Relaxed point defects in Zr4AlC3 (P63/mmc)

Each is one defect in a periodic cell, named by the atoms that it adds and removes. Nearby atoms may have rearranged, and its site needn't be the most stable one. Unless it was free, the lattice is the bulk crystal's, which may come from another functional.

Co in place of one Zr atom (Al14C42CoZr55, net moment 1.8 μB), relaxed in r2SCAN:
112
Lattice="-8.3513 -2.893 0 6.681 -5.7859 0 0 0 25.3003" pbc="T T T"
C -1.664 -8.676 0.026
C -3.333 -5.781 0.025
C 0.006 -5.777 0.024
C 3.341 -5.786 0.024
C -5.004 -2.893 0.025
C -1.667 -2.89 0.024
C 1.682 -2.893 0.025
Zr 1.661 -6.754 1.347
Zr -3.335 -3.854 1.343
Zr 3.36 -3.863 1.346
Zr 0.009 -3.839 1.347
Zr -1.663 -6.763 1.357
Zr -6.69 -3.847 1.356
Zr -1.648 -0.951 1.352
C -0.01 -7.716 2.796
C -5.008 -4.819 2.824
C -1.66 -4.823 2.82
C 1.674 -4.82 2.827
C 5.032 -4.824 2.791
C -3.335 -1.925 2.809
C 0.011 -1.911 2.788
Co -8.342 -2.889 3.71
Zr -3.312 -5.81 3.978
Zr -0.005 -5.817 3.985
Zr 3.384 -5.778 3.966
Zr -5.044 -2.894 3.977
Zr 1.653 -2.867 3.978
Zr -1.649 -2.849 3.964
Al -1.676 -6.998 6.269
Al 1.73 -6.773 6.324
Al 3.386 -3.9 6.325
Al -6.939 -3.776 6.263
Al -3.307 -3.794 6.313
Al -0.048 -3.809 6.324
Al -1.556 -0.866 6.298
Zr -3.334 -5.795 8.666
Zr -0.002 -5.788 8.658
Zr 3.345 -5.789 8.681
Zr -5.021 -2.892 8.666
Zr -1.667 -2.88 8.683
Zr 1.668 -2.892 8.661
Zr -0.005 -0.003 8.725
C -5.006 -4.827 9.831
C -1.667 -4.818 9.838
C 1.666 -4.821 9.835
C 0.006 -7.708 9.855
C 5.002 -4.815 9.865
C -3.351 -1.933 9.851
C 0.004 -1.938 9.865
Zr 1.669 -6.751 11.316
Zr -1.669 -6.746 11.323
Zr -6.678 -3.861 11.323
Zr -3.342 -3.857 11.314
Zr 0 -3.858 11.316
Zr 3.341 -3.856 11.317
Zr -1.674 -0.965 11.331
C -3.341 -5.785 12.636
C 0 -5.785 12.637
C 3.339 -5.785 12.638
C -5.01 -2.894 12.636
C -1.671 -2.894 12.637
C 1.671 -2.893 12.636
C 0.001 0 12.639
Zr -5.01 -4.821 13.949
Zr -1.67 -4.821 13.949
Zr 1.671 -4.821 13.95
Zr 0.001 -7.714 13.951
Zr 5.011 -4.82 13.951
Zr -3.341 -1.929 13.95
Zr 0 -1.929 13.951
C -1.67 -6.749 15.426
C 1.671 -6.75 15.426
C -6.68 -3.857 15.426
C -3.34 -3.857 15.425
C 0.001 -3.857 15.426
C 3.341 -3.857 15.426
C -1.67 -0.964 15.427
Zr -3.34 -5.785 16.593
Zr 0.001 -5.785 16.593
Zr 3.341 -5.785 16.594
Zr -8.35 -2.892 16.593
Zr -5.01 -2.893 16.593
Zr -1.67 -2.893 16.593
Zr 1.671 -2.892 16.593
Al 0.003 -7.714 18.981
Al -5.005 -4.817 18.981
Al -1.671 -4.821 18.981
Al 1.671 -4.818 18.98
Al 5.015 -4.818 18.981
Al -3.337 -1.933 18.981
Al 0.005 -1.927 18.981
Zr -3.336 -5.784 21.365
Zr 0.004 -5.783 21.363
Zr 3.345 -5.784 21.363
Zr -8.346 -2.891 21.363
Zr -5.006 -2.89 21.365
Zr -1.665 -2.891 21.364
Zr 1.676 -2.89 21.363
C -1.666 -6.746 22.538
C 1.675 -6.748 22.537
C -6.675 -3.855 22.538
C -3.335 -3.855 22.536
C 0.006 -3.854 22.537
C 3.346 -3.856 22.536
C -1.666 -0.963 22.537
Zr 0.003 -7.711 24.007
Zr -5.008 -4.818 24.014
Zr -1.664 -4.822 24.013
Zr 1.676 -4.819 24.011
Zr 5.018 -4.821 24.007
Zr -3.333 -1.923 24.013
Zr 0.007 -1.924 24.007

Co in place of one Al atom (Al13C42CoZr56, net moment 0.6 μB), relaxed in r2SCAN:
112
Lattice="-8.3513 -2.893 0 6.681 -5.7859 0 0 0 25.3003" pbc="T T T"
C -3.341 -5.786 0.009
C 0.003 -5.783 0.009
C 3.342 -5.784 0.009
C -8.348 -2.894 0.009
C -5.009 -2.894 0.009
C -1.667 -2.891 0.01
C 1.673 -2.891 0.012
Zr -1.669 -6.75 1.316
Zr 1.671 -6.749 1.316
Zr -6.68 -3.859 1.333
Zr -3.338 -3.858 1.319
Zr 0.006 -3.854 1.329
Zr 3.341 -3.854 1.332
Zr -1.666 -0.961 1.32
C -0.001 -7.722 2.78
C -5.013 -4.834 2.818
C -1.668 -4.818 2.779
C 1.666 -4.807 2.808
C 5.009 -4.817 2.788
C -3.338 -1.928 2.774
C 0.018 -1.924 2.818
Zr 3.335 -5.796 3.948
Zr -5.001 -2.888 3.948
Zr -1.671 -2.886 3.949
Zr -1.677 -8.653 3.977
Zr -3.314 -5.786 3.97
Zr -0.011 -5.801 3.954
Zr 1.672 -2.894 4.015
Al 1.591 -6.751 6.326
Co -1.554 -6.672 6.326
Al -0.29 -4.108 6.326
Al 3.66 -4.044 6.326
Al -3.321 -3.804 6.326
Al -6.689 -3.525 6.326
Al -1.728 -0.987 6.326
Zr 1.672 -2.894 8.637
Zr -1.677 -8.653 8.675
Zr -3.314 -5.786 8.681
Zr -0.011 -5.801 8.698
Zr 3.335 -5.796 8.704
Zr -5.001 -2.888 8.703
Zr -1.671 -2.886 8.703
C -5.013 -4.834 9.833
C 1.666 -4.807 9.844
C 0.018 -1.923 9.834
C -0.001 -7.722 9.871
C -1.668 -4.818 9.872
C 5.009 -4.817 9.864
C -3.338 -1.928 9.877
Zr -1.669 -6.75 11.336
Zr 1.671 -6.749 11.336
Zr -6.68 -3.859 11.319
Zr -3.338 -3.858 11.332
Zr 0.006 -3.853 11.323
Zr 3.341 -3.854 11.32
Zr -1.666 -0.961 11.331
C -3.341 -5.786 12.643
C 0.003 -5.783 12.643
C 3.342 -5.784 12.642
C -8.348 -2.894 12.642
C -5.009 -2.894 12.643
C -1.667 -2.891 12.642
C 1.673 -2.891 12.639
Zr 0.002 -7.714 13.959
Zr -5.009 -4.82 13.955
Zr -1.668 -4.82 13.958
Zr 1.673 -4.82 13.956
Zr 5.013 -4.82 13.958
Zr -3.338 -1.927 13.958
Zr 0.003 -1.928 13.955
C -1.668 -6.749 15.429
C 1.673 -6.749 15.429
C -6.679 -3.856 15.427
C -3.338 -3.856 15.427
C 0.002 -3.856 15.427
C 3.343 -3.856 15.427
C -1.668 -0.963 15.428
Zr -3.339 -5.785 16.596
Zr 0.002 -5.784 16.597
Zr 3.343 -5.785 16.596
Zr -8.349 -2.893 16.596
Zr -5.008 -2.892 16.596
Zr -1.668 -2.892 16.596
Zr 1.672 -2.891 16.594
Al 0.006 -7.72 18.976
Al -5.013 -4.821 18.976
Al -1.671 -4.812 18.976
Al 1.674 -4.811 18.976
Al 5.01 -4.824 18.976
Al -3.334 -1.93 18.976
Al 0.003 -1.93 18.976
Zr -3.339 -5.785 21.356
Zr 0.003 -5.784 21.355
Zr 3.343 -5.785 21.356
Zr -8.349 -2.893 21.356
Zr -5.008 -2.892 21.356
Zr -1.668 -2.892 21.356
Zr 1.672 -2.891 21.358
C -1.668 -6.749 22.523
C 1.673 -6.749 22.523
C -6.679 -3.856 22.525
C -3.338 -3.856 22.525
C 0.002 -3.856 22.525
C 3.343 -3.856 22.525
C -1.668 -0.963 22.524
Zr 0.002 -7.714 23.994
Zr -5.009 -4.82 23.997
Zr -1.668 -4.82 23.994
Zr 1.673 -4.82 23.996
Zr 5.013 -4.82 23.994
Zr -3.338 -1.927 23.994
Zr 0.003 -1.928 23.997

Co in place of one C atom (Al14C41CoZr56), relaxed in r2SCAN:
112
Lattice="-8.3513 -2.893 0 6.681 -5.7859 0 0 0 25.3003" pbc="T T T"
C -1.667 -8.677 0.01
C -3.336 -5.787 0.012
C 0 -5.789 0.014
C 3.347 -5.785 0.016
C -5.011 -2.891 0.014
C -1.667 -2.892 0.015
C 1.671 -2.891 0.017
Zr -1.668 -6.75 1.318
Zr 1.672 -6.748 1.324
Zr -6.677 -3.855 1.32
Zr -3.338 -3.857 1.324
Zr 0.002 -3.857 1.323
Zr 3.343 -3.858 1.323
Zr -1.666 -0.964 1.322
C 0.003 -7.714 2.789
C -5.008 -4.821 2.789
C -1.668 -4.82 2.79
C 1.673 -4.821 2.788
C 5.013 -4.821 2.789
C -3.339 -1.928 2.792
C 0.001 -1.928 2.789
Zr -3.339 -5.786 3.952
Zr 0.001 -5.785 3.953
Zr 3.343 -5.785 3.955
Zr -8.349 -2.892 3.95
Zr -5.009 -2.892 3.955
Zr -1.668 -2.892 3.955
Zr 1.672 -2.892 3.952
Al -1.671 -6.753 6.314
Al 1.669 -6.742 6.314
Al -6.684 -3.862 6.311
Al -3.343 -3.865 6.314
Al 0.01 -3.852 6.311
Al 3.339 -3.85 6.312
Al -1.657 -0.956 6.314
Zr -1.667 -8.675 8.676
Zr -3.34 -5.785 8.675
Zr 0 -5.78 8.674
Zr 3.344 -5.781 8.666
Zr -5.011 -2.89 8.666
Zr -1.668 -2.891 8.666
Zr 1.672 -2.889 8.663
C 0.002 -7.711 9.839
C -5.008 -4.816 9.845
C -1.668 -4.817 9.839
C 1.672 -4.819 9.845
C 5.012 -4.818 9.841
C -3.338 -1.925 9.843
C -0.001 -1.925 9.847
Zr -1.67 -6.747 11.309
Zr 1.679 -6.738 11.291
Zr -6.682 -3.862 11.299
Zr -3.349 -3.85 11.293
Zr 0.009 -3.849 11.3
Zr 3.335 -3.848 11.298
Zr -1.665 -0.971 11.295
C -3.346 -5.782 12.621
C 0.003 -5.782 12.62
C 3.353 -5.775 12.625
C -8.347 -2.892 12.622
C -5.018 -2.884 12.625
C -1.666 -2.901 12.631
C 1.669 -2.887 12.626
Zr 0.052 -7.736 13.905
Zr -5.008 -4.824 13.936
Zr -1.669 -4.767 13.91
Zr 1.661 -4.818 13.94
Zr 4.963 -4.843 13.911
Zr -3.339 -1.923 13.935
Zr 0.008 -1.91 13.956
C 1.678 -6.733 15.398
C -6.682 -3.858 15.445
C 3.33 -3.864 15.394
C -3.355 -3.847 15.386
C 0.005 -3.837 15.399
C -1.657 -0.969 15.437
Co -1.646 -6.824 15.678
Zr 3.342 -5.789 16.565
Zr -5.007 -2.874 16.556
Zr -1.682 -2.913 16.553
Zr 1.688 -2.903 16.576
Zr -3.446 -5.72 16.681
Zr 0.106 -5.692 16.725
Zr -0.007 -0.16 16.826
Al 0.478 -7.557 19.024
Al 1.785 -4.814 19.018
Al -5.058 -4.722 19.004
Al 4.639 -4.736 19.017
Al -1.873 -4.631 19.019
Al 0.003 -2.442 18.999
Al -3.289 -1.951 18.981
Zr 0.003 -5.761 21.343
Zr -8.342 -2.898 21.307
Zr -3.354 -5.783 21.364
Zr 3.324 -5.798 21.397
Zr -4.983 -2.894 21.406
Zr -1.671 -2.893 21.41
Zr 1.685 -2.901 21.384
C -1.666 -6.764 22.487
C -6.691 -3.851 22.521
C -1.648 -0.947 22.525
C 1.657 -6.746 22.557
C -3.332 -3.864 22.567
C 0.007 -3.857 22.555
C 3.345 -3.86 22.557
Zr -0.001 -7.711 23.99
Zr -5.007 -4.826 24.01
Zr -1.667 -4.824 24.003
Zr 1.668 -4.821 24.007
Zr 5.017 -4.823 23.993
Zr -3.339 -1.927 24.019
Zr 0.007 -1.922 23.999
